Relaxed crystal structures

KCuF3 (I4/mcm), relaxed in r2SCAN:
{"group": "I4/mcm", "cell": {"a": 5.828, "c": 7.813}, "sites": [["K", "4a", 0, 0, 0.25], ["Cu", "4d", 0, 0.5, 0], ["F", "4b", 0, 0.5, 0.25], ["F", "8h", 0.2287, 0.7287, 0]]}

KAg2CuO4 (P4/mmm), relaxed in r2SCAN:
{"group": "P4/mmm", "cell": {"a": 5.885, "c": 3.591}, "sites": [["K", "1d", 0.5, 0.5, 0.5], ["Cu", "1a", 0, 0, 0], ["Ag", "2f", 0, 0.5, 0], ["O", "4j", 0.2195, 0.2195, 0]]}

KCuCr2S4 (C2), relaxed in r2SCAN:
{"group": "C2", "cell": {"a": 6.149, "b": 3.653, "c": 13.138, "beta": 103.32}, "sites": [["Cu", "2a", 0, 0, 0], ["K", "2b", 0, 0.721, 0.5], ["Cr", "4c", 0.0358, 0.2222, 0.2215], ["S", "4c", 0.3257, 0.2089, 0.1189], ["S", "4c", 0.7501, 0.2213, 0.3207]]}

KCuCr2Se4 (C2), relaxed in r2SCAN:
{"group": "C2", "cell": {"a": 3.847, "b": 6.471, "c": 13.543, "beta": 98.55}, "sites": [["Cu", "2a", 0, 0, 0], ["K", "2b", 0, 0.7484, 0.5], ["Cr", "4c", 0.3551, 0.9214, 0.2223], ["Se", "4c", 0.288, 0.2617, 0.1189], ["Se", "4c", 0.4072, 0.587, 0.3225]]}

K2Cu2NiO4 (C2/m), relaxed in r2SCAN:
{"group": "C2/m", "cell": {"a": 7.791, "b": 7.681, "c": 5.659, "beta": 122.6}, "sites": [["K", "4i", 0.6648, 0, 0.3726], ["Ni", "2a", 0, 0, 0], ["Cu", "4e", 0.25, 0.25, 0], ["O", "4i", 0.2591, 0, 0.0749], ["O", "4g", 0, 0.2388, 0]]}

K2Cu3O4 (C2/m), relaxed in r2SCAN:
{"group": "C2/m", "cell": {"a": 7.866, "b": 7.803, "c": 5.592, "beta": 122.79}, "sites": [["K", "4i", 0.6599, 0, 0.371], ["Cu", "2a", 0, 0, 0], ["Cu", "4e", 0.25, 0.25, 0], ["O", "4i", 0.2553, 0, 0.0508], ["O", "4g", 0, 0.2383, 0]]}
